Relaxed structures: P63/mmc Ti3Al(0001) on P-3m1 MgBr2(0001)

4 cells of Ti3Al(0001) on 9 of MgBr2(0001), with [2-1-10] along [11-20]; the film is strained by −0.1% and −0.1% in the plane and +0.1% along its normal. The learned potential PET-MAD placed the film on the substrate, for up to three pairs of terminations. DFT then relaxed up to 6 Å on each side of the interface, with the rest of the substrate held and the rest of the film rigid, and the same atoms of each slab alone.

The interface (20 Al, 54 Br, 27 Mg and 60 Ti atoms), relaxed in r2SCAN+rVV10:
161
Lattice="11.4709 0 0 -5.7354 9.9341 0 0 0 40.96" pbc="T T F"
Br 1.914 1.105 6.603
Br 5.737 1.105 6.603
Br 9.561 1.105 6.603
Br 0.002 4.416 6.603
Br 3.826 4.416 6.603
Br 7.649 4.416 6.603
Br -1.91 7.728 6.603
Br 1.914 7.728 6.603
Br 5.737 7.728 6.603
Mg 0 0.002 8.106
Mg 3.824 0.002 8.106
Mg 7.648 0.002 8.106
Mg -1.912 3.314 8.106
Mg 1.912 3.314 8.106
Mg 5.736 3.314 8.106
Mg -3.823 6.625 8.106
Mg 0 6.625 8.106
Mg 3.824 6.625 8.106
Br 0.003 2.209 9.601
Br 3.826 2.209 9.601
Br 7.65 2.209 9.601
Br -1.909 5.52 9.601
Br 1.914 5.52 9.601
Br 5.738 5.52 9.601
Br -3.821 8.832 9.601
Br 0.002 8.832 9.601
Br 3.826 8.832 9.601
Br 1.912 1.104 12.861
Br 5.735 1.104 12.861
Br 9.559 1.104 12.861
Br 0 4.415 12.861
Br 3.824 4.415 12.861
Br 7.647 4.415 12.861
Br -1.912 7.726 12.861
Br 1.912 7.726 12.861
Br 5.735 7.726 12.861
Mg 0 0 14.358
Mg 3.824 0 14.358
Mg 7.647 0 14.358
Mg -1.912 3.311 14.358
Mg 1.912 3.311 14.358
Mg 5.735 3.311 14.358
Mg -3.824 6.623 14.358
Mg 0 6.623 14.358
Mg 3.824 6.623 14.358
Br 0 2.208 15.856
Br 3.824 2.208 15.856
Br 7.647 2.208 15.856
Br -1.912 5.519 15.856
Br 1.912 5.519 15.856
Br 5.735 5.519 15.856
Br -3.824 8.83 15.856
Br 0 8.83 15.856
Br 3.824 8.83 15.856
Br 3.763 4.396 18.906
Br 7.685 4.395 18.894
Br 5.723 7.791 18.904
Br 5.724 1.067 19.001
Br -1.883 7.757 19
Br 1.868 7.753 19.006
Br 1.897 1.114 19.064
Br 9.556 1.111 19.062
Br -0.006 4.417 19.062
Mg 5.727 3.334 20.355
Mg 3.828 6.622 20.368
Mg 7.625 6.622 20.353
Mg 3.813 0.008 20.546
Mg 7.637 0.009 20.547
Mg 1.922 3.329 20.539
Mg 9.528 3.331 20.526
Mg -0.011 6.63 20.547
Mg 5.727 9.919 20.539
Br 5.731 5.524 21.778
Br 3.87 2.268 21.985
Br 7.584 2.27 21.975
Br -1.997 5.545 21.974
Br 1.972 5.548 21.99
Br -3.851 8.762 21.982
Br -0.008 8.837 22.047
Br 3.831 8.766 21.989
Br -0.012 2.216 22.091
Al 2.793 0.586 25.209
Al 8.505 0.584 25.209
Ti 4.135 3.083 25.226
Ti 7.167 3.083 25.243
Ti -2.918 5.481 25.242
Ti 2.75 5.478 25.224
Al -0.085 5.574 25.208
Al 5.65 5.559 25.168
Ti -4.434 8.111 25.229
Ti 4.27 8.111 25.225
Ti 5.644 0.524 25.342
Ti -0.089 0.558 25.297
Ti -1.551 3.094 25.296
Ti 1.376 3.095 25.295
Ti -1.465 8.081 25.343
Ti 1.296 8.072 25.334
Ti 1.367 1.41 27.496
Ti 4.188 1.413 27.491
Ti 7.114 1.414 27.491
Ti 9.932 1.405 27.493
Ti -0.083 3.928 27.492
Al 2.793 3.908 27.528
Ti 5.65 3.926 27.463
Al 8.51 3.907 27.534
Ti -1.498 6.365 27.491
Ti 1.333 6.358 27.492
Ti 4.234 6.378 27.464
Ti 7.066 6.374 27.463
Ti -2.963 8.899 27.491
Ti 2.798 8.899 27.492
Al 5.651 8.859 27.529
Al -0.082 8.868 27.569
Ti -0.08 0.56 29.828
Al 2.783 0.592 29.828
Ti 5.656 0.56 29.828
Al 8.518 0.592 29.828
Ti -1.548 3.087 29.827
Ti 1.372 3.093 29.828
Ti 4.188 3.087 29.827
Ti 7.108 3.093 29.828
Ti -2.947 5.527 29.828
Ti 2.788 5.527 29.828
Al -0.085 5.559 29.828
Al 5.651 5.559 29.828
Ti -4.415 8.054 29.827
Ti -1.495 8.06 29.828
Ti 1.32 8.054 29.827
Ti 4.24 8.06 29.828
Al 2.785 3.903 32.111
Al 8.52 3.903 32.111
Al -0.083 8.87 32.111
Al 5.653 8.87 32.111
Ti 1.371 1.411 32.17
Ti 4.199 1.406 32.173
Ti 7.107 1.411 32.17
Ti 9.935 1.406 32.173
Ti -0.082 3.928 32.171
Ti 5.653 3.928 32.171
Ti -1.496 6.378 32.17
Ti 1.331 6.373 32.173
Ti 4.239 6.378 32.17
Ti 7.067 6.373 32.173
Ti -2.95 8.895 32.171
Ti 2.785 8.895 32.171
Ti -0.088 0.485 34.396
Ti 5.647 0.485 34.396
Ti -1.609 3.122 34.399
Ti 1.43 3.119 34.391
Ti 4.127 3.122 34.399
Ti 7.165 3.119 34.391
Ti -2.956 5.452 34.396
Ti 2.779 5.452 34.396
Ti -4.476 8.089 34.399
Ti -1.438 8.086 34.391
Ti 1.259 8.089 34.399
Ti 4.298 8.086 34.391
Al 2.778 0.588 34.499
Al 8.514 0.588 34.499
Al -0.09 5.555 34.499
Al 5.646 5.555 34.499

The strained slab of P63/mmc Ti3Al(0001) alone (20 Al and 60 Ti atoms), relaxed in r2SCAN+rVV10:
80
Lattice="11.4709 0 0 -5.7354 9.9341 0 0 0 22.4" pbc="T T F"
Al 2.781 0.592 6.539
Al 8.517 0.591 6.539
Al -0.087 5.56 6.539
Al 5.649 5.558 6.539
Ti -0.087 0.538 6.648
Ti 5.648 0.54 6.649
Ti -1.565 3.102 6.639
Ti 1.389 3.104 6.65
Ti 4.169 3.102 6.638
Ti 7.127 3.101 6.649
Ti -2.956 5.505 6.648
Ti 2.779 5.506 6.648
Ti -4.432 8.068 6.639
Ti -1.477 8.072 6.649
Ti 1.302 8.069 6.638
Ti 4.26 8.069 6.649
Ti 1.372 1.407 8.858
Ti 4.194 1.403 8.858
Ti 7.109 1.406 8.859
Ti 9.93 1.403 8.857
Ti -0.085 3.932 8.858
Al 2.783 3.902 8.906
Ti 5.651 3.931 8.857
Al 8.519 3.902 8.906
Ti -1.496 6.374 8.858
Ti 1.326 6.37 8.857
Ti 4.24 6.373 8.858
Ti 7.061 6.37 8.858
Ti -2.952 8.899 8.858
Al -0.084 8.869 8.906
Ti 2.783 8.898 8.857
Al 5.651 8.869 8.906
Ti -0.081 0.56 11.201
Al 2.782 0.592 11.2
Ti 5.655 0.56 11.201
Al 8.517 0.592 11.2
Ti -1.549 3.087 11.2
Ti 1.371 3.094 11.2
Ti 4.187 3.087 11.2
Ti 7.107 3.094 11.2
Ti -2.949 5.527 11.201
Ti 2.787 5.527 11.201
Al -0.086 5.559 11.2
Al 5.65 5.559 11.2
Ti -4.416 8.054 11.2
Ti -1.496 8.06 11.2
Ti 1.319 8.054 11.2
Ti 4.239 8.06 11.2
Ti 1.37 1.411 13.542
Ti 4.198 1.407 13.545
Ti 7.106 1.411 13.542
Ti 9.934 1.407 13.545
Ti -0.083 3.929 13.543
Al 2.784 3.903 13.483
Ti 5.652 3.929 13.543
Al 8.519 3.903 13.483
Ti -1.497 6.378 13.542
Ti 1.331 6.374 13.545
Ti 4.238 6.378 13.542
Ti 7.066 6.374 13.545
Ti -2.951 8.896 13.543
Al -0.084 8.87 13.483
Ti 2.784 8.896 13.543
Al 5.652 8.87 13.483
Ti -0.089 0.486 15.768
Ti 5.646 0.486 15.768
Ti -1.61 3.122 15.771
Ti 1.429 3.119 15.763
Ti 4.126 3.122 15.771
Ti 7.164 3.119 15.763
Ti -2.957 5.453 15.768
Ti 2.778 5.453 15.768
Ti -4.477 8.089 15.771
Ti -1.439 8.086 15.763
Ti 1.258 8.089 15.771
Ti 4.296 8.086 15.763
Al 2.777 0.588 15.871
Al 8.512 0.588 15.871
Al -0.091 5.555 15.871
Al 5.645 5.555 15.871
